Relaxed structures from a DFT study of one Fe atom on free-standing monolayer 1H-MoS2 with Re in place of one Mo

They can include metastable forms and reference structures, such as a clean host or a free molecule. Learned potentials proposed many of the starting structures, and made any amorphous part.

A slab (FeMo26ReS54, net moment 3 μB), relaxed in r2SCAN+rVV10:
82
Lattice="14.2758 8.2421 0 -14.2758 8.2421 0 0 0 17" pbc="T T F"
S -3.172 1.831 6.483
S 0 1.8 6.517
S -7.938 4.583 6.464
S -4.76 4.574 6.465
S -1.586 4.564 6.47
S 1.583 4.567 6.465
S 4.761 4.577 6.458
S 7.937 4.583 6.459
S -12.721 7.344 6.523
S -9.529 7.329 6.467
S -6.349 7.325 6.458
S -3.173 7.321 6.457
S -0.001 7.318 6.459
S 3.172 7.325 6.454
S 6.348 7.328 6.457
S 9.529 7.332 6.47
S 12.717 7.341 6.518
S -11.1 10.074 6.474
S -7.933 10.075 6.461
S -4.758 10.073 6.454
S -1.585 10.071 6.458
S 1.583 10.074 6.46
S 4.757 10.077 6.457
S 7.934 10.077 6.465
S -3.164 12.829 6.466
S 0.001 12.817 6.474
S 3.164 12.829 6.467
Re -0.01 0.007 8.022
Mo -4.764 2.75 8.031
Mo -1.6 2.749 8.039
Mo 1.607 2.745 8.036
Mo 4.764 2.753 8.025
Mo -9.523 5.498 8.025
Mo -6.348 5.496 8.017
Mo -3.174 5.494 8.018
Mo -0.001 5.491 8.023
Mo 3.175 5.497 8.013
Mo 6.347 5.497 8.013
Mo 9.519 5.496 8.023
Mo -7.932 8.242 8.017
Mo -4.76 8.241 8.011
Mo -1.588 8.238 8.013
Mo 1.586 8.239 8.012
Mo 4.758 8.243 8.011
Mo 7.93 8.242 8.018
Mo -11.091 8.262 8.036
Mo 11.093 8.252 8.039
Mo -6.342 10.99 8.013
Mo -3.173 10.986 8.013
Mo -0.003 10.981 8.025
Mo 3.171 10.989 8.017
Mo 6.341 10.99 8.017
Mo -1.574 13.719 8.036
Mo 1.574 13.715 8.036
S -3.187 1.839 9.602
S -7.933 4.579 9.574
S -4.763 4.586 9.578
S -1.592 4.591 9.583
S 1.596 4.591 9.577
S 4.763 4.588 9.573
S 7.93 4.578 9.572
S -9.507 7.328 9.583
S -6.344 7.328 9.571
S -3.175 7.328 9.57
S 0 7.327 9.571
S 3.174 7.327 9.568
S 6.341 7.327 9.57
S 9.503 7.324 9.584
S -11.084 10.081 9.598
S -7.923 10.076 9.574
S -4.759 10.071 9.568
S -1.592 10.064 9.573
S 1.588 10.065 9.573
S 4.757 10.071 9.571
S 7.922 10.073 9.578
S -3.178 12.805 9.578
S 0.003 12.799 9.599
S 3.175 12.81 9.583
S 0.018 1.938 9.72
S -12.638 7.296 9.682
S -1.67 15.499 9.719
Fe -0.042 0.024 10.546

A slab (FeMo26ReS54, net moment 3 μB), relaxed in r2SCAN+rVV10:
82
Lattice="14.2758 8.2421 0 -14.2758 8.2421 0 0 0 17" pbc="T T F"
S -4.764 4.583 6.444
S -1.59 4.574 6.448
S 1.584 4.576 6.445
S 4.763 4.575 6.445
S -6.355 7.331 6.447
S 3.176 7.32 6.445
S -11.107 10.068 6.448
S 4.755 10.071 6.447
S 7.93 10.073 6.447
S 6.339 12.822 6.445
S -3.175 1.834 6.452
S -0.008 1.823 6.457
S -9.538 7.329 6.452
S -3.177 7.326 6.452
S -0.004 7.322 6.45
S 6.354 7.326 6.451
S 9.523 7.328 6.461
S 12.709 7.339 6.494
S -7.928 10.077 6.451
S -4.752 10.08 6.456
S -1.589 10.063 6.461
S 1.584 10.067 6.452
S -6.332 12.823 6.455
S -3.137 12.838 6.507
S -0.01 12.805 6.485
S 3.165 12.816 6.45
S 1.551 15.567 6.482
Re -0.003 0.035 8.015
Mo -1.588 2.748 8.01
Mo 1.584 2.748 8.003
Mo 4.756 2.747 8.004
Mo -4.765 2.756 8.003
Mo -6.351 5.498 8.001
Mo -3.178 5.492 8.004
Mo -0.002 5.489 8.004
Mo 3.174 5.488 8.001
Mo 6.346 5.491 8.005
Mo 9.51 5.52 8.021
Mo -11.12 8.246 8.015
Mo -7.943 8.244 8.004
Mo -4.767 8.241 8.006
Mo -1.589 8.231 8.015
Mo 1.591 8.23 8.004
Mo 4.761 8.238 8.002
Mo 7.935 8.248 8.014
Mo 11.089 8.251 8.021
Mo -6.341 10.992 8.012
Mo -3.156 10.966 8.023
Mo -0.011 10.954 8.02
Mo 3.173 10.986 8.008
Mo 6.342 10.989 8.002
Mo 1.592 13.72 8.021
Mo 4.754 13.735 8.003
Mo -1.543 13.771 8.027
S -3.187 1.85 9.568
S 0.002 1.833 9.56
S 3.171 1.835 9.565
S -7.933 4.579 9.558
S -4.767 4.585 9.56
S -1.589 4.58 9.562
S 1.586 4.578 9.559
S 4.759 4.577 9.56
S 7.924 4.582 9.568
S -9.53 7.326 9.562
S -6.356 7.326 9.559
S -3.183 7.318 9.563
S 0.003 7.316 9.563
S 3.178 7.317 9.558
S 6.344 7.325 9.561
S 9.511 7.334 9.586
S -7.934 10.074 9.562
S -4.762 10.064 9.569
S -1.588 10.051 9.587
S 1.595 10.051 9.567
S 4.76 10.069 9.56
S 7.926 10.082 9.563
S 3.186 12.815 9.568
S 1.553 15.575 9.563
S 12.685 7.436 9.716
S -3.214 12.793 9.666
S 0.072 12.758 9.681
Fe -1.544 13.79 10.556

A slab (FeMo26ReS54, net moment 3 μB), relaxed in r2SCAN+rVV10:
82
Lattice="14.2758 8.2421 0 -14.2758 8.2421 0 0 0 17" pbc="T T F"
S -4.766 4.579 6.537
S 4.764 4.581 6.537
S -6.357 7.327 6.538
S -3.18 7.322 6.538
S -0.001 7.322 6.544
S 3.178 7.324 6.538
S 6.355 7.328 6.538
S -7.932 10.076 6.542
S -4.757 10.076 6.548
S 4.753 10.079 6.549
S 7.93 10.076 6.543
S -3.163 1.834 6.564
S 0.001 1.832 6.594
S 3.162 1.837 6.564
S -1.587 4.573 6.553
S 1.586 4.575 6.552
S -9.54 7.323 6.564
S 9.539 7.322 6.564
S -1.598 10.067 6.565
S 1.594 10.069 6.564
S -6.328 12.825 6.553
S -3.152 12.824 6.597
S 3.143 12.829 6.603
S 6.324 12.826 6.553
S 0.001 12.812 6.655
S -1.518 15.552 6.704
S 1.523 15.557 6.702
Mo -4.765 2.757 8.102
Mo -1.585 2.765 8.133
Mo 1.585 2.768 8.133
Mo 4.764 2.758 8.102
Mo -6.351 5.496 8.096
Mo -3.181 5.495 8.096
Mo -0.001 5.497 8.104
Mo 3.179 5.497 8.096
Mo 6.349 5.497 8.095
Mo -7.934 8.245 8.101
Mo -4.768 8.238 8.095
Mo -1.596 8.226 8.102
Mo 1.593 8.226 8.102
Mo 4.765 8.24 8.096
Mo 7.933 8.245 8.101
Mo -11.086 8.268 8.133
Mo 11.086 8.265 8.132
Mo -0.002 10.934 8.133
Mo -6.347 10.987 8.102
Mo -3.191 10.978 8.129
Mo 3.184 10.98 8.129
Mo 6.344 10.988 8.102
Mo -4.757 13.735 8.13
Mo 4.754 13.737 8.131
Re 0.005 0.131 8.205
Mo -1.602 13.662 8.214
Mo 1.589 13.676 8.218
S -3.199 1.865 9.678
S 0 1.911 9.734
S 3.199 1.869 9.679
S -7.921 4.574 9.663
S -4.768 4.587 9.654
S -1.596 4.606 9.667
S 1.594 4.607 9.668
S 4.767 4.589 9.654
S 7.917 4.574 9.663
S -9.494 7.338 9.677
S -6.349 7.324 9.652
S -3.187 7.318 9.654
S -0.001 7.321 9.658
S 3.185 7.32 9.654
S 6.347 7.326 9.652
S 9.495 7.337 9.676
S -1.61 10.024 9.676
S 1.605 10.025 9.676
S -7.929 10.077 9.656
S -4.78 10.055 9.666
S 4.776 10.058 9.666
S 7.927 10.077 9.656
S -3.224 12.783 9.724
S 3.214 12.788 9.719
S -12.584 7.422 9.815
S 12.592 7.409 9.8
S -0.005 12.644 9.832
Fe 0.006 14.653 10.463

A slab (FeMo26ReS54, net moment 3 μB), relaxed in r2SCAN+rVV10:
82
Lattice="14.2758 8.2421 0 -14.2758 8.2421 0 0 0 17" pbc="T T F"
S -3.179 1.837 6.538
S 3.177 1.837 6.538
S -4.766 4.583 6.521
S -1.586 4.561 6.53
S 1.584 4.561 6.53
S 4.764 4.583 6.521
S -9.52 7.325 6.544
S -6.344 7.33 6.521
S -3.172 7.321 6.52
S -0.001 7.317 6.525
S 3.17 7.321 6.52
S 6.342 7.33 6.521
S 9.518 7.325 6.544
S -7.921 10.077 6.526
S -4.746 10.083 6.533
S -1.59 10.073 6.543
S 1.588 10.073 6.543
S 4.744 10.083 6.533
S 7.919 10.077 6.526
S -6.329 12.828 6.536
S 6.327 12.828 6.536
S -0.001 1.778 6.604
S -3.138 12.84 6.591
S -0.001 12.831 6.632
S 3.136 12.839 6.591
S -1.561 15.565 6.656
S 1.558 15.565 6.655
Mo -4.773 2.757 8.083
Mo -1.61 2.753 8.106
Mo 1.608 2.753 8.106
Mo 4.771 2.757 8.083
Mo -9.515 5.501 8.112
Mo -6.348 5.499 8.079
Mo -3.173 5.492 8.077
Mo -0.001 5.485 8.082
Mo 3.171 5.492 8.077
Mo 6.346 5.499 8.079
Mo 9.513 5.501 8.112
Mo -7.921 8.245 8.084
Mo -4.756 8.241 8.078
Mo -1.59 8.228 8.082
Mo 1.588 8.228 8.082
Mo 4.754 8.241 8.078
Mo 7.919 8.245 8.084
Mo -11.061 8.275 8.11
Mo 11.059 8.275 8.11
Mo -0.001 10.95 8.11
Mo -6.339 10.991 8.085
Mo -3.174 10.983 8.108
Mo 3.172 10.983 8.108
Mo 6.337 10.991 8.085
Mo -1.576 13.723 8.191
Mo 1.574 13.723 8.191
Re -0.001 16.482 8.178
S -7.92 4.577 9.645
S -4.766 4.59 9.633
S -1.592 4.588 9.645
S 1.59 4.588 9.645
S 4.763 4.59 9.633
S 7.917 4.577 9.645
S -6.337 7.327 9.635
S -3.177 7.316 9.633
S -0.001 7.314 9.635
S 3.174 7.316 9.633
S 6.335 7.327 9.635
S -7.919 10.078 9.638
S -4.766 10.063 9.646
S 4.764 10.063 9.646
S 7.917 10.078 9.638
S -0.001 1.845 9.661
S -3.21 1.868 9.66
S 3.208 1.868 9.66
S -9.481 7.338 9.659
S 9.478 7.338 9.659
S -1.601 10.03 9.655
S 1.598 10.03 9.655
S -3.201 12.804 9.685
S 3.199 12.804 9.685
S -12.57 7.415 9.798
S 12.568 7.415 9.798
S -0.001 12.656 9.822
Fe -0.001 14.661 10.48

A slab (FeMo26ReS54, net moment 3 μB), relaxed in r2SCAN+rVV10:
82
Lattice="14.2758 8.2421 0 -14.2758 8.2421 0 0 0 17" pbc="T T F"
S 7.907 4.58 6.545
S -12.652 7.317 6.532
S -6.364 7.324 6.549
S -3.186 7.317 6.547
S 3.158 7.317 6.547
S 6.335 7.324 6.549
S 12.623 7.316 6.532
S -4.788 10.069 6.535
S -1.604 10.066 6.528
S 1.576 10.067 6.528
S 4.759 10.07 6.535
S -3.206 12.812 6.521
S -0.014 12.812 6.519
S 3.177 12.812 6.521
S 6.34 12.822 6.545
S -3.145 1.856 6.633
S 3.116 1.857 6.632
S -1.587 4.539 6.627
S 1.558 4.54 6.627
S -4.764 4.567 6.569
S 4.736 4.567 6.569
S -9.532 7.341 6.555
S -0.014 7.309 6.556
S 9.504 7.341 6.556
S -7.969 10.079 6.564
S 7.94 10.079 6.564
S -0.014 1.79 6.741
Re -0.015 16.321 7.99
Mo 4.743 2.752 8.148
Mo -6.358 5.496 8.11
Mo -3.195 5.509 8.126
Mo 3.167 5.509 8.126
Mo 6.33 5.496 8.11
Mo 9.499 5.492 8.097
Mo -11.098 8.245 8.138
Mo -7.942 8.242 8.113
Mo -4.776 8.245 8.098
Mo -1.601 8.248 8.098
Mo 1.573 8.248 8.098
Mo 4.747 8.245 8.098
Mo 7.914 8.242 8.113
Mo 11.069 8.244 8.139
Mo -6.363 10.99 8.102
Mo -3.194 10.985 8.083
Mo -0.014 10.987 8.079
Mo 3.166 10.986 8.083
Mo 6.334 10.99 8.102
Mo 9.504 10.994 8.149
Mo -1.62 13.715 8.073
Mo 1.591 13.715 8.074
Mo 4.748 13.734 8.096
Mo -0.014 5.516 8.156
Mo -1.596 2.765 8.255
Mo 1.567 2.765 8.254
S -1.601 10.085 9.641
S 1.572 10.085 9.641
S -3.191 12.807 9.643
S -0.014 12.813 9.63
S 3.162 12.807 9.643
S -4.785 4.595 9.687
S 4.756 4.595 9.686
S 7.92 4.577 9.659
S -1.634 4.664 9.721
S 1.606 4.664 9.72
S -9.508 7.309 9.672
S -6.353 7.329 9.663
S 6.324 7.329 9.663
S 9.479 7.309 9.673
S -3.192 7.353 9.663
S -0.014 7.368 9.676
S 3.163 7.353 9.663
S -11.087 10.063 9.735
S -7.929 10.071 9.677
S -4.771 10.076 9.65
S 4.743 10.076 9.65
S 7.9 10.071 9.677
S 11.058 10.063 9.736
S 6.327 12.82 9.659
S -1.656 15.523 9.704
S 1.626 15.525 9.703
S -0.014 2.339 10.171
Fe -0.016 0.234 10.481

A slab (FeMo26ReS54, net moment 3 μB), relaxed in r2SCAN+rVV10:
82
Lattice="14.2758 8.2421 0 -14.2758 8.2421 0 0 0 17" pbc="T T F"
S -3.283 2.272 6.723
S -1.174 15.26 6.702
S -0.001 1.805 6.924
S -12.516 7.245 6.946
S 1.582 4.593 7.012
S -4.812 4.672 7.049
S -1.585 4.757 6.951
S -11.072 10.064 7.006
S 0.067 12.719 7.036
S -3.204 12.808 7.05
S 4.753 4.577 7.055
S 7.907 4.57 7.077
S -9.464 7.307 7.057
S 3.162 7.322 7.069
S 6.312 7.317 7.082
S 9.451 7.307 7.098
S -6.346 7.353 7.077
S -3.189 7.386 7.06
S 0.003 7.372 7.059
S -7.927 10.072 7.063
S -4.768 10.086 7.075
S -1.588 10.078 7.071
S 1.605 10.053 7.077
S 4.752 10.056 7.083
S 7.878 10.059 7.066
S 3.22 12.776 7.059
S 6.346 12.816 7.077
Fe 12.242 8.87 7.264
Mo -1.626 2.913 8.412
Re 0.166 16.354 8.407
Mo 1.574 2.725 8.519
Mo -1.547 13.686 8.529
Mo 4.747 2.739 8.6
Mo -4.807 2.801 8.558
Mo -6.362 5.528 8.634
Mo -3.175 5.547 8.59
Mo -0.009 5.521 8.579
Mo 3.153 5.477 8.602
Mo 6.319 5.484 8.633
Mo 9.489 5.483 8.636
Mo -11.073 8.222 8.577
Mo 1.587 8.237 8.634
Mo 4.734 8.226 8.639
Mo 7.883 8.232 8.648
Mo -7.927 8.252 8.631
Mo -4.765 8.266 8.637
Mo -1.592 8.259 8.627
Mo -6.361 10.988 8.632
Mo -3.175 10.998 8.624
Mo 0.019 10.96 8.631
Mo 3.178 10.972 8.64
Mo 6.331 10.985 8.636
Mo 1.635 13.715 8.582
Mo 4.771 13.727 8.628
Mo 10.958 8.203 8.7
S -0.07 1.753 9.936
S -1.513 15.567 9.994
S 3.126 1.827 10.119
S -3.179 1.906 10.055
S 1.549 4.522 10.117
S -1.592 4.59 10.124
S -12.676 7.319 10.112
S -3.14 12.846 10.149
S 0.01 12.823 10.14
S -7.932 4.58 10.195
S -4.76 4.596 10.15
S 4.724 4.558 10.17
S -9.52 7.33 10.173
S -6.348 7.348 10.199
S -3.176 7.34 10.183
S -0.007 7.316 10.174
S 3.151 7.289 10.187
S 6.303 7.311 10.199
S -7.957 10.081 10.183
S -4.761 10.095 10.192
S -1.59 10.081 10.188
S 1.592 10.059 10.202
S 4.755 10.059 10.2
S 7.936 10.09 10.17
S -6.369 12.805 10.19
S 3.178 12.816 10.181
S 9.383 7.253 10.298

A slab (FeMo26ReS54, net moment 3 μB), relaxed in r2SCAN+rVV10:
82
Lattice="14.2758 8.2421 0 -14.2758 8.2421 0 0 0 17" pbc="T T F"
S -0.083 2.246 6.532
S 1.901 15.294 6.532
S 3.141 1.817 6.766
S 1.584 4.781 6.793
S -9.346 7.228 6.793
S 4.754 4.609 6.858
S 7.934 4.584 6.934
S -1.642 4.661 6.906
S -6.294 7.296 6.915
S -3.177 7.342 6.944
S 6.34 7.333 6.937
S -0.027 7.394 6.923
S 3.169 7.39 6.915
S -7.91 10.059 6.858
S -4.758 10.071 6.937
S 4.767 10.066 6.944
S 3.213 12.736 6.906
S 6.388 12.768 6.923
S -4.757 4.548 6.951
S 9.533 7.317 7.025
S 7.931 10.048 6.963
S 11.065 10.007 6.99
S -1.611 10.092 6.963
S 1.557 10.095 6.951
S -3.175 12.844 7.025
S -0.08 12.826 6.99
S 12.8 7.393 7.222
Re 0.796 0.462 7.614
Mo 1.537 2.94 8.261
Mo -10.964 8.108 8.261
Mo 4.734 2.736 8.357
Mo -1.631 2.801 8.417
Mo -0.004 5.548 8.444
Mo 3.16 5.531 8.428
Mo -7.909 8.218 8.428
Mo 1.608 13.676 8.418
Mo 4.8 13.711 8.444
Mo -6.337 5.477 8.491
Mo -3.187 5.511 8.499
Mo 6.316 5.482 8.464
Mo -4.763 8.238 8.495
Mo 4.75 8.245 8.495
Mo 7.896 8.227 8.528
Mo -1.602 8.259 8.51
Mo 1.572 8.262 8.491
Mo -6.373 10.975 8.464
Mo -3.205 10.972 8.528
Mo -0.027 10.99 8.529
Mo 3.177 10.973 8.499
Mo 6.349 10.972 8.51
Mo 9.502 10.971 8.529
Mo 9.472 5.472 8.552
Mo 11.054 8.206 8.66
Mo -1.645 13.717 8.66
Fe 13.809 7.975 9.136
S 0.006 1.82 9.823
S 3.102 1.794 9.799
S -12.699 7.342 9.824
S 4.709 4.524 9.966
S -1.574 4.588 10.013
S 1.579 4.591 9.979
S -9.513 7.319 9.979
S -6.361 7.323 10.031
S -0.006 7.332 10.045
S 3.159 7.318 10.031
S -8.006 10.063 9.966
S 3.184 12.832 10.013
S 6.344 12.817 10.045
S -3.159 1.88 10.087
S 7.853 4.537 10.051
S -4.765 4.58 10.065
S -3.185 7.33 10.065
S 6.297 7.289 10.055
S 9.401 7.293 10.13
S -4.818 10.056 10.055
S -1.609 10.068 10.086
S 1.582 10.072 10.065
S 4.753 10.065 10.065
S 7.912 10.062 10.086
S -3.263 12.742 10.13
S 0.046 12.814 10.087
S 12.351 7.134 10.468

A slab (FeMo26ReS54, net moment 3 μB), relaxed in r2SCAN+rVV10:
82
Lattice="14.2758 8.2421 0 -14.2758 8.2421 0 0 0 17" pbc="T T F"
S -0.117 1.908 6.945
S 4.69 4.527 6.945
S 7.859 4.545 6.94
S -4.749 4.577 6.94
S -1.636 4.654 6.922
S 1.533 4.701 6.881
S -12.429 7.211 6.905
S -9.261 7.181 6.861
S -6.258 7.309 6.936
S 3.129 7.34 6.94
S 6.257 7.276 6.935
S 9.348 7.267 6.902
S -3.163 7.372 6.934
S -0.034 7.386 6.939
S -7.958 10.046 6.946
S 4.75 10.035 6.936
S 7.898 10.024 6.939
S -4.773 10.095 6.941
S -1.599 10.131 6.943
S 1.566 10.1 6.945
S 6.424 12.737 6.933
S -3.22 12.844 6.948
S 3.253 12.759 6.94
S 12.506 7.357 6.955
S -11.201 9.963 7.019
S 11.005 10.073 6.962
S -0.004 12.886 6.957
Mo -1.689 2.873 8.5
Mo 1.498 3.01 8.5
Mo -6.303 5.471 8.5
Mo -3.185 5.547 8.5
Mo 3.12 5.51 8.5
Mo 6.268 5.452 8.499
Mo 9.423 5.479 8.499
Mo -0.044 5.562 8.5
Mo -10.713 7.961 8.5
Mo -7.831 8.193 8.5
Mo 4.713 8.219 8.5
Mo 7.829 8.186 8.499
Mo 10.844 8.169 8.499
Mo -4.727 8.265 8.5
Mo -1.601 8.299 8.5
Mo 1.553 8.271 8.5
Fe 13.347 8.606 8.499
Re -13.065 8.768 8.499
Mo -9.561 10.941 8.5
Mo 6.346 10.929 8.5
Mo -6.382 10.97 8.499
Mo -3.2 11.02 8.499
Mo -0.013 11.039 8.5
Mo 3.191 10.958 8.5
Mo 9.46 10.985 8.5
Mo 1.683 13.67 8.5
Mo 4.888 13.651 8.5
Mo -1.639 13.766 8.499
S 12.506 7.358 10.043
S -11.2 9.963 9.981
S 11.006 10.073 10.038
S -0.004 12.887 10.042
S -0.116 1.907 10.055
S 4.69 4.527 10.054
S 7.86 4.545 10.059
S -4.749 4.577 10.061
S -1.636 4.654 10.079
S 1.534 4.701 10.119
S -12.43 7.212 10.094
S -9.262 7.181 10.139
S -6.258 7.31 10.064
S 3.129 7.339 10.06
S 6.258 7.275 10.064
S 9.348 7.266 10.097
S -3.163 7.373 10.066
S -0.034 7.387 10.062
S -7.958 10.047 10.053
S 4.75 10.035 10.064
S 7.898 10.023 10.061
S -4.773 10.095 10.059
S -1.599 10.131 10.057
S 1.566 10.1 10.055
S 6.424 12.737 10.068
S -3.22 12.844 10.05
S 3.253 12.76 10.06

A slab (FeMo26ReS54, net moment 3 μB), relaxed in r2SCAN+rVV10:
82
Lattice="14.2758 8.2421 0 -14.2758 8.2421 0 0 0 17" pbc="T T F"
Fe 12.685 9.154 6.538
S 0.125 1.869 7.192
S 10.946 10.159 7.167
S -1.562 15.432 7.192
S -4.794 4.618 7.324
S -1.597 4.631 7.278
S 1.604 4.588 7.322
S 4.759 4.575 7.343
S -9.492 7.316 7.332
S -6.348 7.337 7.346
S -3.181 7.347 7.333
S -0.002 7.335 7.336
S 3.166 7.319 7.347
S 6.317 7.314 7.334
S 9.461 7.3 7.279
S -11.063 10.075 7.321
S -7.922 10.073 7.345
S -4.761 10.073 7.347
S -1.588 10.066 7.343
S 1.586 10.057 7.345
S 4.742 10.062 7.346
S 7.874 10.076 7.324
S -6.358 12.809 7.336
S -3.177 12.792 7.322
S 0.014 12.776 7.321
S 3.189 12.795 7.332
S 6.337 12.82 7.342
S 1.652 15.524 7.265
Mo -1.644 2.784 8.784
Mo 11.038 8.265 8.784
Re 0.11 16.414 8.794
Mo 1.612 2.746 8.867
Mo -6.358 5.506 8.897
Mo -3.177 5.508 8.871
Mo -0.005 5.488 8.869
Mo 3.17 5.487 8.898
Mo 6.34 5.491 8.897
Mo 9.515 5.494 8.869
Mo -11.091 8.227 8.867
Mo -7.929 8.244 8.903
Mo -4.761 8.247 8.904
Mo -1.591 8.239 8.897
Mo 1.582 8.232 8.904
Mo 4.748 8.232 8.904
Mo 7.911 8.23 8.871
Mo -9.509 10.985 8.898
Mo -6.344 10.989 8.904
Mo -3.172 10.986 8.898
Mo 0.003 10.975 8.897
Mo 3.166 10.978 8.903
Mo 6.323 10.986 8.898
Mo 9.465 11.013 8.867
Mo -1.577 13.706 8.867
Mo 1.601 13.724 8.867
Mo 4.758 13.731 8.895
S -0.049 1.777 10.297
S 12.707 7.386 10.297
S 11.091 10.074 10.345
S -4.762 4.586 10.435
S -1.597 4.55 10.4
S 1.569 4.557 10.435
S 7.941 4.589 10.446
S -9.525 7.325 10.447
S -0.009 7.303 10.446
S 9.532 7.341 10.399
S -11.108 10.059 10.435
S 7.918 10.064 10.435
S -3.167 12.838 10.435
S 0.005 12.823 10.435
S 3.164 12.819 10.447
S 1.584 15.564 10.406
S 4.757 4.573 10.457
S -6.348 7.329 10.461
S -3.174 7.317 10.451
S 3.165 7.312 10.461
S 6.347 7.323 10.451
S -7.93 10.075 10.462
S -4.755 10.078 10.461
S -1.588 10.069 10.457
S 1.581 10.063 10.462
S 4.749 10.065 10.461
S 6.337 12.819 10.456

A slab (FeMo26ReS54, net moment 3 μB), relaxed in r2SCAN+rVV10:
82
Lattice="14.2758 8.2421 0 -14.2758 8.2421 0 0 0 17" pbc="T T F"
Fe 12.702 9.146 6.52
S 0.141 1.883 7.204
S 10.967 10.149 7.179
S -1.563 15.412 7.202
S -4.784 4.605 7.345
S -1.582 4.605 7.316
S 1.621 4.598 7.341
S 9.494 7.303 7.315
S -11.048 10.079 7.341
S 7.893 10.076 7.345
S -3.175 12.775 7.341
S 0.019 12.763 7.34
S 1.604 15.553 7.339
S 4.775 4.58 7.362
S -9.501 7.318 7.355
S -6.346 7.327 7.367
S -3.172 7.33 7.354
S 0.01 7.33 7.356
S 3.183 7.325 7.365
S 6.338 7.318 7.354
S -7.913 10.066 7.367
S -4.756 10.058 7.365
S -1.583 10.053 7.363
S 1.599 10.055 7.367
S 4.754 10.068 7.366
S -6.347 12.804 7.355
S 3.184 12.804 7.355
S 6.34 12.819 7.365
Mo -1.598 2.738 8.81
Mo 11.103 8.251 8.809
Re 0.006 16.478 8.822
Mo 1.641 2.76 8.89
Mo -6.35 5.497 8.918
Mo -3.172 5.491 8.892
Mo 0.013 5.487 8.889
Mo 3.186 5.495 8.916
Mo 6.356 5.492 8.915
Mo -7.928 8.236 8.923
Mo -4.756 8.232 8.922
Mo -1.582 8.228 8.916
Mo 1.595 8.23 8.922
Mo 4.766 8.238 8.922
Mo 7.931 8.237 8.891
Mo -11.082 8.251 8.894
Mo -9.496 10.989 8.917
Mo -6.334 10.982 8.922
Mo -3.17 10.971 8.916
Mo 0.008 10.965 8.918
Mo 3.176 10.983 8.923
Mo 6.337 10.986 8.918
Mo 9.489 11.002 8.89
Mo -4.748 13.723 8.888
Mo -1.573 13.675 8.89
Mo 1.586 13.706 8.894
Mo 4.756 13.734 8.917
S -0.011 1.803 10.345
S 12.706 7.344 10.344
S -1.582 4.532 10.41
S 9.557 7.34 10.409
S 11.118 10.061 10.368
S 1.546 15.586 10.397
S -4.752 4.574 10.457
S 1.59 4.57 10.456
S 4.773 4.579 10.474
S -9.528 7.326 10.469
S -6.344 7.32 10.48
S -3.165 7.302 10.467
S 0.003 7.301 10.465
S 3.182 7.318 10.479
S 6.366 7.326 10.467
S -11.091 10.068 10.462
S -7.919 10.07 10.479
S -4.751 10.063 10.479
S -1.583 10.055 10.474
S 1.593 10.058 10.479
S 4.761 10.069 10.48
S 7.935 10.064 10.457
S -6.324 12.825 10.464
S -3.166 12.816 10.456
S 0.008 12.806 10.462
S 3.164 12.823 10.469
S 6.343 12.818 10.475

A slab (FeMo26ReS54, net moment 1 μB), relaxed in r2SCAN+rVV10:
82
Lattice="14.2758 8.2421 0 -14.2758 8.2421 0 0 0 17" pbc="T T F"
S -0.004 1.799 6.518
S 3.172 1.831 6.474
S -4.764 4.573 6.465
S -1.589 4.564 6.47
S 1.579 4.565 6.466
S 4.757 4.576 6.458
S 7.933 4.582 6.459
S -9.532 7.327 6.467
S -6.353 7.324 6.458
S -3.177 7.32 6.457
S -0.005 7.317 6.459
S 3.168 7.324 6.454
S 6.344 7.327 6.457
S 9.526 7.331 6.47
S 12.712 7.34 6.517
S -7.937 10.074 6.461
S -4.762 10.072 6.454
S -1.588 10.07 6.458
S 1.579 10.072 6.461
S 4.753 10.076 6.458
S 7.93 10.076 6.465
S 11.1 10.072 6.483
S -3.168 12.828 6.465
S -0.003 12.816 6.474
S 3.16 12.828 6.468
S 6.334 12.823 6.464
S 1.551 15.584 6.523
Mo -1.605 2.749 8.039
Mo 1.603 2.743 8.036
Mo 4.76 2.751 8.025
Mo -6.351 5.495 8.017
Mo -3.178 5.493 8.019
Mo -0.005 5.49 8.023
Mo 3.171 5.495 8.013
Mo 6.343 5.496 8.013
Mo 9.515 5.495 8.023
Mo -7.935 8.241 8.017
Mo -4.764 8.24 8.011
Mo -1.591 8.237 8.013
Mo 1.582 8.237 8.013
Mo 4.754 8.241 8.011
Mo 7.926 8.241 8.019
Re 14.261 8.247 8.022
Mo -11.095 8.261 8.036
Mo 11.09 8.251 8.039
Mo -6.346 10.989 8.013
Mo -3.177 10.984 8.013
Mo -0.006 10.98 8.025
Mo 3.168 10.988 8.017
Mo 6.338 10.989 8.017
Mo 9.508 10.991 8.031
Mo -1.578 13.718 8.036
Mo 1.571 13.714 8.037
Mo 4.749 13.738 8.025
S -4.768 4.585 9.578
S -1.596 4.59 9.584
S 1.592 4.59 9.578
S 4.759 4.586 9.573
S 7.926 4.577 9.572
S -9.511 7.327 9.583
S -6.347 7.327 9.571
S -3.179 7.327 9.57
S -0.004 7.325 9.572
S 3.17 7.326 9.569
S 6.337 7.326 9.57
S 9.499 7.323 9.583
S -11.087 10.08 9.599
S -7.927 10.074 9.574
S -4.763 10.07 9.568
S -1.596 10.063 9.573
S 1.584 10.064 9.574
S 4.753 10.069 9.571
S 7.918 10.072 9.578
S 11.084 10.081 9.602
S -3.182 12.804 9.578
S -0.001 12.798 9.599
S 3.172 12.809 9.583
S 6.339 12.82 9.575
S 0.012 1.936 9.72
S -1.673 15.498 9.719
S 1.636 15.537 9.683
Fe 14.231 8.264 10.546
